Relaxed point defects in CuInHg2Se4 (I-42m)

Each is one defect in a periodic cell, named by the atoms that it adds and removes. Nearby atoms may have rearranged, and its site needn't be the most stable one. Unless it was free, the lattice is the bulk crystal's, which may come from another functional.

One Cu vacancy (Cu5Hg12In6Se24), relaxed in r2SCAN:
47
Lattice="2.9781 -8.9342 -6.0769 2.9781 8.9342 -6.0769 11.9122 23.8245 0" pbc="T T T"
Cu 11.919 11.918 -12.132
Se 16.489 22.446 -10.85
Se 10.504 10.507 -10.766
Hg 6.022 2.919 -9.176
Hg 14.944 23.748 -9.17
Hg 8.925 5.952 -9.12
Hg 8.918 11.924 -9.112
Hg 11.963 14.981 -9.072
Hg 14.822 17.809 -9.058
Se 4.388 -4.386 -7.475
Se 4.372 1.576 -7.497
Se 7.537 4.358 -7.474
Se 10.333 7.529 -7.464
Se 7.525 10.331 -7.478
Se 10.347 13.481 -7.479
Se 10.318 19.451 -7.473
Se 13.491 22.255 -7.463
Se 4.351 7.553 -7.386
Se 13.514 16.261 -7.382
Cu 2.979 -2.993 -6.08
In 5.956 0 -6.107
In 5.947 5.948 -6.113
Cu 8.908 8.921 -6.079
Cu 8.952 14.907 -6.109
In 11.914 17.866 -6.113
In 11.907 23.82 -6.051
Cu 14.886 26.795 -6.083
In 5.962 11.912 -6.05
In 11.909 11.908 -6.041
Se 4.358 10.314 -4.778
Se 4.376 -1.57 -4.695
Se 4.372 4.377 -4.691
Se 7.518 7.514 -4.683
Se 10.323 10.31 -4.682
Se 7.556 13.511 -4.696
Se 10.339 16.292 -4.69
Se 13.48 19.439 -4.685
Se 10.337 22.246 -4.65
Se 13.49 25.401 -4.665
Hg 2.888 5.999 -3.092
Hg 5.898 9.005 -3.097
Hg 2.913 -0.078 -2.992
Hg 8.937 11.91 -3.036
Hg 8.949 17.867 -3.04
Hg 11.999 20.887 -2.992
Se 4.551 7.355 -1.43
Se 10.506 19.272 -1.392
